Relaxed crystal structures

K2LiCrBr6 (P-3m1), relaxed in r2SCAN+rVV10:
{"group": "P-3m1", "cell": {"a": 7.207, "c": 6.298}, "sites": [["K", "2d", "1/3", "2/3", 0.2919], ["Li", "1a", 0, 0, 0], ["Cr", "1b", 0, 0, 0.5], ["Br", "6i", 0.1636, 0.8364, 0.7324]]}

K2LiCrF6 (Fm-3m), relaxed in r2SCAN+rVV10:
{"group": "Fm-3m", "cell": {"a": 7.883}, "sites": [["K", "8c", 0.25, 0.25, 0.25], ["Li", "4b", 0.5, 0.5, 0.5], ["Cr", "4a", 0, 0, 0], ["F", "24e", 0.2423, 0, 0]]}

K2LiCrI6 (P-3m1), relaxed in r2SCAN+rVV10:
{"group": "P-3m1", "cell": {"a": 7.874, "c": 6.881}, "sites": [["K", "2d", "1/3", "2/3", 0.3103], ["Li", "1a", 0, 0, 0], ["Cr", "1b", 0, 0, 0.5], ["I", "6i", 0.1642, 0.8358, 0.732]]}

Li3CrI6 (C2/m), relaxed in r2SCAN+rVV10:
{"group": "C2/m", "cell": {"a": 13.82, "b": 4.058, "c": 11.899, "beta": 116.45}, "sites": [["Cr", "2a", 0, 0, 0], ["Li", "2c", 0, 0, 0.5], ["Li", "4i", 0.6657, 0, 0.3426], ["I", "4i", 0.6529, 0, 0.0774], ["I", "4i", -0.0016, 0, 0.229], ["I", "4i", 0.6632, 0, 0.5822]]}

K2LiCrI6 (C2/m), relaxed in r2SCAN+rVV10:
{"group": "C2/m", "cell": {"a": 14.335, "b": 4.231, "c": 11.366, "beta": 87.67}, "sites": [["Cr", "2a", 0, 0, 0], ["Li", "2c", 0, 0, 0.5], ["K", "4i", 0.2506, 0, 0.2727], ["I", "4i", -0.0557, 0, 0.2292], ["I", "4i", 0.6271, 0, 0.0407], ["I", "4i", 0.6322, 0, 0.4584]]}

Li3CrI4Br2 (C2), relaxed in r2SCAN+rVV10:
{"group": "C2", "cell": {"a": 7.027, "b": 12.337, "c": 6.888, "beta": 109.42}, "sites": [["Cr", "2a", 0, 0, 0], ["Li", "2a", 0, 0.3359, 0], ["Li", "2b", 0, 0.1317, 0.5], ["Li", "2b", 0, 0.8626, 0.5], ["Br", "4c", 0.2254, -0.0034, -0.2224], ["I", "4c", 0.2359, 0.1586, 0.2484], ["I", "4c", 0.2412, -0.1542, 0.2486]]}

K2MnCr2Te5 (P3m1), relaxed in r2SCAN+rVV10:
{"group": "P3m1", "cell": {"a": 4.184, "c": 19.457}, "sites": [["Cr", "1b", "1/3", "2/3", 0], ["Te", "1c", "2/3", "1/3", 0.0722], ["Mn", "1c", "2/3", "1/3", 0.2097], ["Te", "1a", 0, 0, 0.2719], ["K", "1b", "1/3", "2/3", 0.3988], ["Te", "1c", "2/3", "1/3", 0.5259], ["Cr", "1a", 0, 0, 0.5991], ["Te", "1b", "1/3", "2/3", 0.6723], ["K", "1c", "2/3", "1/3", 0.7995], ["Te", "1a", 0, 0, 0.9268]]}

Rb2MnCr2Te5 (P3m1), relaxed in r2SCAN+rVV10:
{"group": "P3m1", "cell": {"a": 4.205, "c": 20.066}, "sites": [["Mn", "1c", "2/3", "1/3", 0.2032], ["Cr", "1b", "1/3", "2/3", 0.0003], ["Cr", "1a", 0, 0, 0.5961], ["Rb", "1b", "1/3", "2/3", 0.3942], ["Rb", "1c", "2/3", "1/3", 0.7982], ["Te", "1c", "2/3", "1/3", 0.0699], ["Te", "1a", 0, 0, 0.2625], ["Te", "1c", "2/3", "1/3", 0.5257], ["Te", "1b", "1/3", "2/3", 0.6666], ["Te", "1a", 0, 0, 0.9298]]}

Cu3CrI4Br2 (P1), relaxed in r2SCAN+rVV10:
{"group": "P1", "cell": {"a": 7.067, "b": 7.05, "c": 6.783, "alpha": 99.21, "beta": 98.77, "gamma": 121.23}, "sites": [["Cr", "1a", 0, 0, 0], ["Cu", "1a", 0.7851, 0.4765, 0.3581], ["Cu", "1a", 0.4735, 0.7909, 0.354], ["Cu", "1a", 0.2448, 0.5588, 0.7707], ["Br", "1a", 0.2326, 0.2218, 0.7827], ["Br", "1a", 0.7684, 0.7709, 0.2339], ["I", "1a", 0.0865, 0.399, 0.2688], ["I", "1a", 0.395, 0.0872, 0.2635], ["I", "1a", 0.9008, 0.5866, 0.764], ["I", "1a", 0.6024, 0.9271, 0.7635]]}

Rb3CrI5F (Pm), relaxed in r2SCAN+rVV10:
{"group": "Pm", "cell": {"a": 9.326, "b": 4.124, "c": 9.684, "beta": 92.53}, "sites": [["Cr", "1a", 0, 0, 0], ["F", "1b", -0.0016, 0.5, 0.0022], ["I", "1a", 0.0985, 0, 0.2708], ["I", "1a", 0.7207, 0, 0.09], ["I", "1a", 0.8986, 0, 0.7332], ["I", "1a", 0.2747, 0, 0.9134], ["I", "1a", 0.5212, 0, 0.4891], ["Rb", "1b", 0.4024, 0.5, 0.2073], ["Rb", "1b", 0.8294, 0.5, 0.4169], ["Rb", "1b", 0.5743, 0.5, 0.7893]]}

Rb3CrI5Cl (Pm), relaxed in r2SCAN+rVV10:
{"group": "Pm", "cell": {"a": 9.172, "b": 4.722, "c": 9.281, "beta": 92.43}, "sites": [["Cr", "1a", 0, 0, 0], ["Cl", "1b", -0.0025, 0.5, 0.0109], ["I", "1a", 0.0902, 0, 0.2905], ["I", "1a", 0.7096, 0, 0.0831], ["I", "1a", 0.9059, 0, 0.7185], ["I", "1a", 0.2858, 0, 0.9203], ["I", "1a", 0.5217, 0, 0.4866], ["Rb", "1b", 0.3755, 0.5, 0.2185], ["Rb", "1b", 0.8202, 0.5, 0.3985], ["Rb", "1b", 0.5832, 0.5, 0.785]]}

Rb3CrI5Cl (Amm2), relaxed in r2SCAN+rVV10:
{"group": "Amm2", "cell": {"a": 4.846, "b": 12.832, "c": 14.223}, "sites": [["Cr", "2a", 0, 0, 0], ["Cl", "2b", 0.5, 0, 0.012], ["I", "4d", 0, 0.1542, 0.1428], ["I", "4d", 0, 0.1486, 0.8652], ["I", "2a", 0, 0, 0.4559], ["Rb", "2b", 0.5, 0, 0.2635], ["Rb", "4e", 0.5, 0.2929, 0.0068]]}
